Relaxed structures: Fm-3m YP(100) on P-3m1 La2O2Se(01-11)

4 cells of YP(100) on 2 of La2O2Se(01-11), with [011] along [2-1-10]; the film is strained by +1.6% and −0.5% in the plane and +0.1% along its normal. The learned potential PET-MAD placed the film on the substrate, for up to three pairs of terminations. DFT then relaxed up to 6 Å on each side of the interface, with the rest of the substrate held and the rest of the film rigid, and the same atoms of each slab alone.

The interface (24 La, 24 O, 20 P, 12 Se and 20 Y atoms), relaxed in r2SCAN+rVV10:
100
Lattice="4.074 0 0 0 15.9508 0 0 0 44.8" pbc="T T F"
O 4.071 3.3 7.009
O 2.034 11.276 7.009
La 2.031 2.239 7.533
Se 2.035 7.755 7.493
La 4.068 10.214 7.533
Se 4.072 15.73 7.493
La 4.072 5.404 7.919
La 2.035 13.379 7.919
O 2.037 4.385 8.687
O 4.074 12.36 8.687
O 2.035 1.717 9.876
O 4.072 9.692 9.876
La 4.07 0.635 10.629
La 2.033 8.611 10.629
Se 4.072 6.25 10.824
Se 2.035 14.226 10.824
La 2.036 3.863 10.991
La 4.073 11.839 10.991
O 0 2.789 11.714
O 2.037 10.765 11.714
O 0 0.161 13.041
O 2.037 8.137 13.041
La 0 7.051 13.817
La 2.037 15.027 13.817
Se 2.037 4.683 13.96
Se 0 12.658 13.96
La 0 2.314 14.103
La 2.037 10.289 14.103
O 2.037 1.228 14.879
O 0 9.204 14.879
O 0 6.576 16.205
O 2.037 14.551 16.205
La 2.037 5.49 16.981
La 0 13.466 16.981
Se 0 3.122 17.124
Se 2.037 11.097 17.124
La 2.037 0.753 17.267
La 0 8.728 17.267
O 2.037 7.643 18.043
O 0 15.618 18.043
O 1.978 5.018 19.358
O 0.061 12.994 19.357
La 4.016 3.933 20.127
La 2.095 11.909 20.127
Se 2.035 1.564 20.302
Se 0.003 9.539 20.302
La 1.963 7.175 20.431
La 0.075 15.15 20.431
O 3.978 6.102 21.183
O 2.136 14.078 21.183
O 3.886 3.442 22.472
O 2.227 11.418 22.472
La 1.973 2.405 23.309
La 0.063 10.38 23.31
Se 1.785 7.954 23.534
Se 0.255 15.928 23.534
La 3.74 5.607 23.565
La 2.373 13.582 23.564
O 1.639 4.518 24.289
O 0.401 12.492 24.289
P 3.063 2.233 26.357
P 3.054 10.208 26.358
Y 0.868 0.22 26.5
Y 1.239 4.278 26.511
Y 1.175 8.195 26.5
Y 0.804 12.253 26.511
P 3.269 6.24 26.558
P 2.848 14.216 26.558
P 0.984 0.269 29.312
Y 3.063 2.255 29.3
P 1.063 4.238 29.343
Y 3.118 6.239 29.343
P 1.059 8.244 29.313
Y 3.055 10.231 29.3
P 0.98 12.213 29.343
Y 2.999 14.214 29.343
Y 1.022 0.262 32.156
P 3.059 2.256 32.156
Y 1.022 4.25 32.156
P 3.059 6.244 32.156
Y 1.022 8.237 32.156
P 3.059 10.231 32.156
Y 1.022 12.225 32.156
P 3.059 14.219 32.156
P 1.018 0.264 34.971
Y 3.058 2.258 34.999
P 1.018 4.252 34.971
Y 3.058 6.246 34.999
P 1.018 8.239 34.971
Y 3.058 10.234 34.999
P 1.018 12.227 34.971
Y 3.058 14.221 34.999
Y 1.021 0.267 37.721
Y 1.021 4.254 37.721
Y 1.021 8.242 37.721
Y 1.021 12.23 37.721
P 3.059 2.259 37.84
P 3.059 6.247 37.84
P 3.059 10.235 37.84
P 3.059 14.223 37.84

The strained slab of Fm-3m YP(100) alone (20 P and 20 Y atoms), relaxed in r2SCAN+rVV10:
40
Lattice="4.074 0 0 0 15.9508 0 0 0 25.6" pbc="T T F"
P 3.063 2.291 7.105
P 3.063 6.279 7.104
P 3.063 10.267 7.105
P 3.063 14.254 7.105
Y 1.026 0.297 7.229
Y 1.026 4.285 7.229
Y 1.026 8.273 7.229
Y 1.026 12.26 7.229
P 1.026 0.297 9.978
Y 3.064 2.29 9.96
P 1.027 4.284 9.978
Y 3.064 6.278 9.96
P 1.027 8.272 9.978
Y 3.064 10.266 9.96
P 1.026 12.26 9.978
Y 3.064 14.254 9.96
Y 1.027 0.296 12.801
P 3.064 2.29 12.801
Y 1.027 4.283 12.801
P 3.064 6.277 12.801
Y 1.027 8.271 12.801
P 3.064 10.265 12.801
Y 1.027 12.259 12.801
P 3.064 14.253 12.801
P 1.024 0.298 15.616
Y 3.064 2.292 15.644
P 1.024 4.286 15.616
Y 3.064 6.28 15.644
P 1.024 8.273 15.616
Y 3.064 10.267 15.644
P 1.024 12.261 15.616
Y 3.064 14.255 15.644
Y 1.027 0.3 18.366
Y 1.027 4.288 18.366
Y 1.027 8.276 18.366
Y 1.027 12.263 18.366
P 3.064 2.293 18.485
P 3.064 6.281 18.485
P 3.064 10.268 18.485
P 3.064 14.256 18.485
